Relaxed structures from a DFT study of Ni on Ga's site at the threading mixed (a+c) dislocation in GaN (P63mc)

They can include metastable forms and reference structures, such as a clean host or a free molecule. Learned potentials proposed many of the starting structures, and made any amorphous part.

The defect in the dipole's cell (Ga335N336Ni, charge -2, net moment 1 μB), relaxed in r2SCAN:
672
Lattice="19.2073 -19.3712 2.4399 18.9034 19.3712 -3.2153 0 0 10.3674" pbc="T T T"
N 16.956 11.995 -1.871
N 21.717 9.214 -1.766
N 20.172 11.984 -1.756
N 23.34 11.994 -1.789
N 15.48 14.845 -1.818
N 18.728 14.768 -1.663
Ga 13.676 10.169 -1.566
N 21.921 14.761 -1.639
Ga 28.076 7.425 -1.491
N 17.452 17.571 -1.452
Ga 26.463 10.153 -1.363
N 20.626 17.534 -1.44
Ga 16.893 10.118 -1.279
Ga 15.336 12.951 -1.326
Ga 24.932 7.422 -1.182
Ga 23.307 10.156 -1.171
Ga 24.942 12.911 -1.183
Ga 26.657 4.717 -1.098
Ga 18.553 7.349 -1.13
Ga 21.77 7.386 -1.07
Ga 20.118 10.131 -1.144
Ga 18.572 12.898 -1.132
Ga 21.775 12.905 -1.089
Ga 17.109 4.554 -1.005
Ga 17.15 15.7 -1.009
Ga 20.362 4.612 -0.888
Ga 23.541 4.645 -0.914
Ga 20.356 15.671 -0.944
Ga 28.615 2.087 -0.757
Ga 25.483 1.91 -0.667
Ga 19.076 18.452 -0.725
Ga 35.317 0.984 -0.649
Ga 32.158 1.326 -0.61
Ga 16 1.719 -0.574
Ga 19.159 1.819 -0.593
Ga 22.323 1.863 -0.607
Ga 30.323 -0.518 -0.475
N 32.561 4.843 -0.513
Ga 21.072 -0.928 -0.275
Ga 24.234 -0.889 -0.304
Ga 27.376 -0.808 -0.322
N 7.053 4.643 -0.299
Ga 17.895 -0.998 -0.219
Ga 34.105 3.809 -0.18
Ga 12.853 0.553 -0.124
N 10.308 4.584 -0.144
N 8.844 7.402 -0.083
Ga 26.22 -3.63 0.03
Ga 9.876 0.844 0.016
Ga 3.557 0.918 0.038
Ga 6.723 0.912 0.025
N 31.306 -4.388 0.109
N 10.513 10.215 0.084
Ga 29.494 -3.537 0.244
Ga 5.426 3.696 0.247
N 12.099 7.345 0.191
Ga 16.795 -3.797 0.326
Ga 8.63 3.668 0.309
N 13.618 4.454 0.321
N 29.668 4.764 0.36
Ga 7.199 6.471 0.436
N 28.005 7.457 0.448
N 13.721 10.183 0.407
Ga 11.891 3.594 0.517
Ga 10.417 6.42 0.612
N 15.332 7.281 0.579
N 26.415 10.179 0.582
N 15.376 12.968 0.642
Ga 31.272 -6.282 0.715
N 12.204 -4.768 0.728
Ni 31.321 4.112 0.734
N 16.92 10.122 0.687
Ga 15.397 -6.585 0.833
N 26.636 4.691 0.841
N 18.575 7.329 0.834
N 24.91 7.416 0.764
Ga 12.073 9.214 0.846
N 20.121 10.133 0.814
N 23.286 10.165 0.779
N 18.575 12.915 0.829
N 24.898 12.943 0.766
N 10.643 -7.436 0.885
Ga 29.643 6.578 0.896
N 21.774 7.374 0.884
N 21.753 12.926 0.865
N 33.483 -1.648 0.998
N 17.175 4.501 0.963
N 23.556 4.62 1.037
Ga 13.655 6.292 0.978
N 17.133 15.725 0.953
N 20.324 15.701 1.013
N 20.397 4.581 1.071
Ga 28.03 9.261 1.066
Ga 13.69 12.06 1.06
N 7.554 -7.393 1.241
Ga 13.847 -4.052 1.187
Ga 33.127 -3.523 1.239
N 28.656 1.999 1.181
Ga 15.273 9.17 1.178
N 19.04 18.492 1.229
Ga 12.277 -6.581 1.335
N 9.225 -4.665 1.266
N 35.361 1.029 1.309
N 32.252 1.328 1.33
N 25.516 1.87 1.29
Ga 26.526 6.529 1.336
Ga 16.93 11.98 1.345
N 30.297 -0.56 1.426
N 16.043 1.606 1.39
N 19.192 1.773 1.367
N 22.354 1.83 1.35
Ga 28.256 3.835 1.428
Ga 16.956 6.398 1.417
Ga 18.511 9.198 1.407
Ga 24.888 9.247 1.353
Ga 23.342 11.99 1.444
Ga 15.443 14.799 1.392
Ga 10.698 -9.242 1.503
N 6.159 -4.611 1.494
Ga 23.389 6.477 1.537
Ga 21.723 9.224 1.464
Ga 20.157 11.975 1.469
N 11.199 -1.983 1.561
N 27.382 -0.862 1.626
Ga 20.201 6.45 1.565
Ga 18.698 14.744 1.557
Ga 21.9 14.745 1.59
N 8.052 -1.852 1.676
N 14.767 -1.37 1.717
N 17.919 -1.071 1.743
N 21.095 -0.97 1.682
N 24.255 -0.928 1.651
Ga 35.133 -0.852 1.729
Ga 15.708 3.472 1.673
Ga 25.179 3.731 1.707
Ga 9.166 -6.505 1.781
Ga 10.831 -3.821 1.848
N 4.89 -1.835 1.751
N 12.84 0.571 1.806
Ga 18.853 3.649 1.776
Ga 22.031 3.696 1.792
N 34.086 3.877 1.768
Ga 17.423 17.535 1.771
Ga 20.596 17.511 1.787
Ga 32.088 -0.559 1.883
N 19.88 -3.755 2.031
N 23.037 -3.714 1.955
N 26.244 -3.677 1.992
N 3.585 0.941 1.993
N 6.746 0.937 1.98
N 9.888 0.879 1.967
Ga 27.192 1.029 2.007
N 23.052 -14.725 2.108
Ga 7.765 -3.709 2.131
Ga 17.697 0.813 2.138
Ga 20.829 0.907 2.103
Ga 23.994 0.95 2.067
Ga 30.434 1.723 2.055
Ga 33.854 2.017 2.096
N 19.885 -14.721 2.173
N 24.814 -11.967 2.238
N 21.622 -6.489 2.191
N 24.813 -6.46 2.172
Ga 4.628 -3.694 2.249
N 29.519 -3.575 2.198
N 5.449 3.718 2.205
N 21.618 -11.98 2.257
N 23.261 -9.225 2.255
N 26.477 -9.195 2.311
N 28.052 -6.399 2.32
N 16.774 -3.883 2.263
Ga 14.661 0.575 2.271
N 8.66 3.698 2.271
N 16.768 -14.655 2.352
N 18.464 -11.966 2.413
N 20.087 -9.246 2.352
N 18.473 -6.536 2.374
Ga 22.731 -1.841 2.4
Ga 25.896 -1.792 2.392
Ga 29.072 -1.662 2.356
Ga 12.878 -1.394 2.408
Ga 9.701 -1.001 2.377
Ga 6.515 -0.931 2.441
N 7.219 6.489 2.397
Ga 19.594 -18.45 2.508
Ga 16.398 -2.035 2.547
Ga 19.569 -1.889 2.457
Ga 3.34 -0.925 2.478
N 11.927 3.595 2.475
N 30.903 3.721 2.477
N 16.933 -9.25 2.61
N 10.452 6.437 2.579
Ga 21.457 -15.684 2.708
N 15.32 -11.92 2.725
N 31.338 -6.292 2.692
Ga 21.498 -4.624 2.698
Ga 24.675 -4.583 2.673
Ga 11.557 1.706 2.696
Ga 2.034 1.846 2.718
Ga 5.202 1.85 2.697
Ga 8.377 1.819 2.707
Ga 18.311 -15.674 2.814
Ga 23.21 -12.908 2.838
Ga 23.236 -7.372 2.843
N 15.339 -6.555 2.772
Ga 27.932 -4.495 2.799
Ga 32.55 4.68 2.769
N 29.534 6.547 2.838
N 12.111 9.209 2.819
Ga 20.046 -12.92 2.923
Ga 21.689 -10.154 2.929
Ga 24.868 -10.125 2.902
Ga 20.086 -7.411 2.95
Ga 26.441 -7.325 2.896
Ga 18.391 -4.683 2.866
Ga 7.081 4.615 2.923
Ga 28.078 -10.108 3.021
N 13.783 -9.226 3.003
N 13.727 -3.78 3.007
N 13.732 6.316 2.955
N 27.969 9.245 3.01
N 13.716 12.071 3.034
Ga 16.913 -12.883 3.143
Ga 18.542 -10.164 3.106
Ga 29.676 -7.267 3.128
Ga 10.34 4.537 3.072
Ga 8.842 7.384 3.134
N 12.196 -11.868 3.188
Ga 16.966 -7.439 3.233
N 33.113 -3.534 3.193
N 15.308 9.175 3.151
N 12.211 -6.521 3.274
Ga 15.318 -4.719 3.333
Ga 31.34 -4.413 3.335
N 26.451 6.488 3.284
N 24.854 9.234 3.3
Ga 10.485 10.202 3.296
N 16.955 11.995 3.312
Ga 15.404 -10.144 3.431
N 10.634 -9.197 3.442
N 28.062 3.726 3.375
N 16.985 6.376 3.384
Ga 12.076 7.306 3.403
N 18.528 9.195 3.369
N 21.715 9.215 3.418
N 20.171 11.984 3.427
N 23.339 11.995 3.395
N 15.482 14.842 3.364
Ga 29.647 4.755 3.533
N 20.188 6.426 3.523
N 23.345 6.447 3.489
N 18.728 14.767 3.52
N 21.921 14.761 3.545
Ga 13.798 -12.834 3.555
N 15.568 3.511 3.587
Ga 13.739 4.43 3.592
Ga 13.675 10.169 3.617
Ga 13.838 -7.439 3.668
N 9.103 -6.459 3.724
N 35.107 -0.814 3.682
N 18.792 3.617 3.732
N 21.963 3.651 3.745
N 25.072 3.676 3.654
Ga 28.047 7.452 3.699
N 20.626 17.534 3.744
N 17.453 17.57 3.731
N 10.734 -3.736 3.784
N 32.082 -0.568 3.819
Ga 15.293 7.289 3.789
Ga 26.455 10.163 3.821
Ga 12.266 -10.102 3.863
Ga 16.892 10.117 3.904
Ga 15.337 12.949 3.858
Ga 12.35 -4.723 3.974
N 23.921 0.892 4.023
N 27.098 0.964 3.968
N 30.304 1.378 3.988
N 33.843 2.091 4.044
Ga 24.921 7.424 4
Ga 20.116 10.132 4.04
Ga 23.303 10.158 4.013
Ga 24.94 12.915 4.001
Ga 10.707 -7.413 4.13
N 7.698 -3.66 4.077
N 17.638 0.783 4.086
N 20.77 0.856 4.057
Ga 26.618 4.714 4.095
Ga 18.551 7.349 4.053
Ga 21.765 7.388 4.113
Ga 18.571 12.898 4.052
Ga 21.774 12.906 4.095
N 4.578 -3.656 4.201
Ga 33.459 -1.729 4.209
N 14.628 0.553 4.204
Ga 17.106 4.554 4.178
Ga 17.151 15.699 4.175
Ga 20.355 15.671 4.24
N 25.84 -1.852 4.347
N 28.981 -1.76 4.313
N 12.825 -1.319 4.344
N 9.641 -0.953 4.337
Ga 20.355 4.612 4.295
Ga 23.523 4.646 4.269
N 19.516 -1.942 4.412
N 22.676 -1.894 4.354
N 3.293 -0.885 4.433
N 6.457 -0.886 4.397
Ga 28.594 2.093 4.418
N 19.625 -18.42 4.465
Ga 7.58 -7.39 4.479
Ga 9.254 -4.688 4.51
N 16.395 -2.112 4.498
Ga 35.331 0.976 4.538
Ga 25.478 1.908 4.511
Ga 19.076 18.451 4.459
N 21.447 -4.665 4.65
N 24.643 -4.62 4.633
Ga 32.216 1.252 4.568
Ga 15.999 1.719 4.609
Ga 19.158 1.819 4.59
Ga 22.321 1.862 4.576
N 21.474 -15.66 4.661
Ga 6.152 -4.625 4.729
Ga 30.316 -0.5 4.69
N 11.491 1.78 4.655
N 1.99 1.887 4.671
N 5.158 1.889 4.652
N 8.333 1.864 4.664
N 32.527 4.771 4.727
N 18.315 -15.638 4.765
N 23.22 -12.891 4.793
N 23.216 -7.387 4.798
N 18.316 -4.739 4.811
N 27.917 -4.544 4.769
Ga 11.149 -2.065 4.794
N 20.043 -12.901 4.873
N 21.676 -10.151 4.88
N 24.873 -10.121 4.86
N 20.043 -7.429 4.897
N 26.443 -7.341 4.86
Ga 8.022 -1.882 4.903
Ga 21.071 -0.929 4.909
Ga 24.233 -0.891 4.879
Ga 27.372 -0.812 4.86
N 7.054 4.643 4.884
N 28.101 -10.108 4.987
Ga 4.862 -1.856 4.979
Ga 14.738 -1.279 4.955
Ga 17.894 -0.999 4.965
Ga 34.142 3.793 4.998
N 10.307 4.584 5.039
N 16.894 -12.856 5.087
N 18.511 -10.16 5.051
N 29.71 -7.284 5.102
Ga 12.853 0.553 5.059
N 8.844 7.403 5.101
Ga 18.085 -17.504 5.222
N 16.899 -7.467 5.176
Ga 23.015 -3.679 5.182
Ga 26.217 -3.632 5.214
Ga 9.875 0.844 5.199
Ga 3.558 0.918 5.222
Ga 6.724 0.912 5.209
Ga 23.086 -14.752 5.337
N 15.203 -4.808 5.271
N 31.303 -4.39 5.287
Ga 19.866 -3.712 5.264
N 10.513 10.217 5.268
Ga 19.927 -14.756 5.406
N 15.351 -10.154 5.374
Ga 21.622 -6.463 5.423
Ga 24.8 -6.431 5.398
Ga 29.492 -3.542 5.422
Ga 5.426 3.696 5.43
N 12.099 7.345 5.375
N 13.742 -12.828 5.511
Ga 21.647 -11.992 5.489
Ga 24.828 -11.977 5.464
Ga 23.269 -9.216 5.484
Ga 26.469 -9.189 5.533
Ga 28.021 -6.372 5.539
Ga 16.795 -3.797 5.51
Ga 8.63 3.668 5.493
N 13.617 4.454 5.504
N 29.54 4.808 5.465
Ga 16.81 -14.703 5.583
Ga 18.508 -11.99 5.65
Ga 20.112 -9.24 5.589
N 13.764 -7.473 5.609
Ga 18.494 -6.51 5.615
Ga 7.199 6.471 5.62
N 27.989 7.471 5.641
N 13.721 10.184 5.591
Ga 11.891 3.594 5.701
N 12.196 -10.123 5.804
Ga 10.417 6.42 5.796
N 15.331 7.281 5.762
N 26.411 10.184 5.766
N 15.376 12.97 5.826
Ga 16.976 -9.268 5.85
Ga 31.272 -6.281 5.897
N 12.205 -4.765 5.912
Ga 31.177 4.057 5.851
N 24.9 7.419 5.946
N 16.919 10.122 5.871
Ga 15.38 -11.976 5.963
Ga 15.396 -6.584 6.017
N 26.61 4.691 6.038
N 18.573 7.329 6.018
Ga 12.074 9.215 6.03
N 20.12 10.134 5.997
N 23.283 10.167 5.963
N 18.574 12.916 6.012
N 21.752 12.927 6.049
N 24.896 12.945 5.95
N 10.641 -7.429 6.069
N 17.173 4.501 6.146
Ga 29.616 6.597 6.095
N 21.77 7.375 6.068
N 17.134 15.727 6.137
Ga 13.84 -9.267 6.247
N 33.485 -1.658 6.173
N 23.543 4.623 6.221
Ga 13.654 6.292 6.162
Ga 13.691 12.06 6.244
N 20.324 15.702 6.197
N 20.392 4.581 6.255
Ga 28.024 9.273 6.257
Ga 12.26 -11.923 6.432
N 7.551 -7.386 6.423
Ga 13.847 -4.049 6.372
Ga 33.129 -3.533 6.423
N 28.646 2.021 6.366
Ga 15.273 9.171 6.362
N 19.041 18.493 6.413
Ga 12.276 -6.578 6.518
N 9.224 -4.663 6.45
N 35.356 1.027 6.495
N 32.25 1.32 6.497
N 22.351 1.83 6.533
N 25.509 1.873 6.47
Ga 26.512 6.534 6.523
Ga 24.884 9.249 6.537
Ga 16.93 11.981 6.529
N 30.298 -0.535 6.613
N 16.042 1.605 6.573
N 19.19 1.772 6.551
Ga 28.225 3.854 6.646
Ga 16.954 6.398 6.6
Ga 18.511 9.199 6.591
Ga 21.721 9.225 6.648
Ga 23.341 11.992 6.628
Ga 15.443 14.804 6.577
Ga 10.69 -9.235 6.685
N 6.157 -4.608 6.677
N 11.199 -1.982 6.745
Ga 20.199 6.45 6.749
Ga 23.383 6.479 6.723
Ga 20.156 11.976 6.653
Ga 18.698 14.745 6.741
N 24.255 -0.927 6.834
N 27.383 -0.853 6.809
Ga 21.9 14.746 6.774
N 8.051 -1.85 6.86
N 4.89 -1.834 6.935
N 14.766 -1.371 6.9
N 17.918 -1.072 6.927
N 21.095 -0.97 6.866
Ga 35.136 -0.854 6.914
Ga 15.707 3.471 6.858
Ga 25.158 3.731 6.893
N 34.145 3.867 6.928
Ga 9.164 -6.501 6.965
Ga 10.831 -3.82 7.032
N 12.84 0.571 6.99
Ga 18.85 3.648 6.96
Ga 22.023 3.696 6.977
Ga 17.424 17.537 6.956
Ga 20.596 17.512 6.971
N 23.037 -3.714 7.139
Ga 32.114 -0.583 7.072
N 18.042 -17.457 7.176
N 19.88 -3.756 7.215
N 26.245 -3.674 7.176
N 3.585 0.941 7.177
N 6.746 0.938 7.164
N 9.888 0.88 7.151
Ga 27.174 1.034 7.193
Ga 30.371 1.484 7.21
N 23.052 -14.724 7.291
Ga 7.764 -3.708 7.314
Ga 17.697 0.812 7.322
Ga 20.828 0.906 7.287
Ga 23.99 0.949 7.251
Ga 33.842 2.021 7.289
N 19.887 -14.72 7.355
N 21.619 -11.979 7.44
N 24.814 -11.966 7.422
N 23.262 -9.224 7.438
N 21.622 -6.489 7.375
N 24.814 -6.458 7.356
N 16.773 -3.885 7.447
Ga 4.627 -3.693 7.433
N 29.518 -3.562 7.371
N 5.451 3.718 7.388
N 16.77 -14.651 7.526
N 20.087 -9.246 7.536
N 26.478 -9.194 7.494
N 28.053 -6.394 7.503
Ga 29.064 -1.662 7.545
Ga 14.661 0.574 7.455
N 8.661 3.698 7.455
N 18.465 -11.967 7.595
N 18.472 -6.539 7.558
Ga 19.569 -1.89 7.641
Ga 22.731 -1.841 7.584
Ga 25.896 -1.789 7.576
Ga 12.876 -1.392 7.591
Ga 9.7 -1.001 7.561
Ga 6.514 -0.931 7.625
N 7.22 6.49 7.58
Ga 19.599 -18.451 7.693
Ga 16.397 -2.037 7.731
Ga 3.34 -0.925 7.662
N 11.928 3.595 7.658
N 31.093 3.713 7.66
N 16.931 -9.255 7.793
N 10.453 6.437 7.763
Ga 21.459 -15.684 7.891
N 15.326 -11.932 7.905
N 31.339 -6.29 7.876
Ga 21.498 -4.624 7.881
Ga 24.675 -4.582 7.857
Ga 11.557 1.706 7.88
Ga 2.034 1.846 7.901
Ga 5.202 1.85 7.88
Ga 8.377 1.819 7.891
Ga 18.316 -15.673 7.994
Ga 23.211 -12.908 8.022
Ga 23.237 -7.371 8.026
N 15.338 -6.559 7.956
Ga 18.391 -4.685 8.05
Ga 27.935 -4.49 7.983
Ga 32.688 4.697 7.977
N 29.572 6.491 8.036
N 12.112 9.209 8.003
Ga 20.049 -12.92 8.107
Ga 21.69 -10.154 8.112
Ga 24.869 -10.124 8.085
Ga 20.087 -7.411 8.133
Ga 26.442 -7.323 8.08
Ga 7.082 4.615 8.107
N 13.733 6.316 8.139
Ga 28.079 -10.108 8.205
N 13.782 -9.235 8.187
N 13.728 -3.783 8.193
N 27.98 9.229 8.197
N 13.717 12.071 8.218
Ga 16.924 -12.887 8.332
Ga 18.544 -10.165 8.289
Ga 29.677 -7.265 8.312
Ga 10.341 4.537 8.256
Ga 8.843 7.384 8.318
N 15.309 9.175 8.335
N 12.186 -11.885 8.371
Ga 16.965 -7.442 8.416
N 33.114 -3.53 8.377
N 12.212 -6.524 8.458
Ga 15.318 -4.722 8.518
Ga 31.352 -4.415 8.528
N 26.463 6.488 8.464
N 24.858 9.231 8.484
Ga 10.485 10.202 8.48
Ga 15.405 -10.147 8.617
N 10.634 -9.201 8.626
N 28.157 3.765 8.588
N 16.987 6.376 8.567
Ga 12.076 7.306 8.587
N 18.529 9.195 8.553
Ga 13.813 -12.809 8.721
N 20.192 6.426 8.707
N 23.353 6.447 8.674
N 15.57 3.51 8.772
N 25.102 3.68 8.839
Ga 13.741 4.43 8.777
Ga 29.822 4.683 8.785
Ga 13.837 -7.445 8.852
N 9.104 -6.46 8.909
N 35.11 -0.811 8.866
N 18.796 3.618 8.916
N 21.974 3.654 8.931
Ga 12.263 -10.109 9.048
N 10.735 -3.737 8.968
N 32.088 -0.549 9.002
Ga 15.294 7.289 8.973
N 30.276 1.329 9.133
Ga 12.35 -4.725 9.157
N 20.772 0.858 9.24
N 23.925 0.896 9.207
N 27.101 0.976 9.15
N 33.828 2.095 9.233
Ga 10.709 -7.415 9.313
N 7.698 -3.66 9.261
N 17.639 0.783 9.27
N 4.578 -3.655 9.385
Ga 33.46 -1.707 9.407
N 14.628 0.553 9.388
N 22.678 -1.892 9.538
N 25.842 -1.847 9.53
N 28.975 -1.767 9.494
N 12.826 -1.319 9.527
N 9.641 -0.953 9.521
N 19.625 -18.422 9.649
N 19.517 -1.941 9.595
N 3.293 -0.885 9.616
N 6.457 -0.886 9.581
Ga 7.579 -7.387 9.665
Ga 9.255 -4.688 9.693
N 16.396 -2.111 9.682
N 21.481 -15.661 9.844
N 21.448 -4.664 9.833
N 24.645 -4.618 9.816
N 11.492 1.78 9.839
N 5.157 1.889 9.835
N 8.333 1.864 9.848
N 18.334 -15.641 9.943
Ga 6.152 -4.624 9.913
N 1.988 1.887 9.855
N 23.222 -12.891 9.977
N 24.874 -10.121 10.043
N 23.217 -7.386 9.981
N 26.444 -7.34 10.043
N 18.317 -4.739 9.994
N 27.921 -4.544 9.953
Ga 11.15 -2.065 9.978
N 20.047 -12.901 10.057
N 21.678 -10.15 10.064
N 20.044 -7.428 10.081
Ga 8.023 -1.882 10.087
Ga 14.738 -1.279 10.139
N 18.514 -10.159 10.234
N 28.101 -10.108 10.171
Ga 4.862 -1.855 10.163
N 16.903 -12.857 10.274
N 29.711 -7.283 10.286
Ga 18.083 -17.504 10.406
N 16.901 -7.467 10.359
Ga 19.867 -3.711 10.448
Ga 23.017 -3.678 10.366
Ga 23.09 -14.752 10.521
N 15.205 -4.809 10.455
Ga 19.937 -14.756 10.59
N 13.759 -12.824 10.647
Ga 24.829 -11.977 10.648
N 15.356 -10.152 10.556
Ga 21.623 -6.462 10.607
Ga 24.801 -6.43 10.582
Ga 21.65 -11.991 10.673
Ga 23.271 -9.215 10.668
Ga 26.47 -9.189 10.716
Ga 28.022 -6.372 10.722
Ga 16.842 -14.707 10.776
Ga 18.514 -11.987 10.836
Ga 20.114 -9.239 10.773
N 13.765 -7.475 10.791
Ga 18.495 -6.509 10.798
N 12.202 -10.135 10.986
Ga 16.98 -9.266 11.036
Ga 15.386 -11.973 11.151
Ga 13.842 -9.269 11.431
Ga 12.283 -11.94 11.617
N 18.038 -17.456 12.359
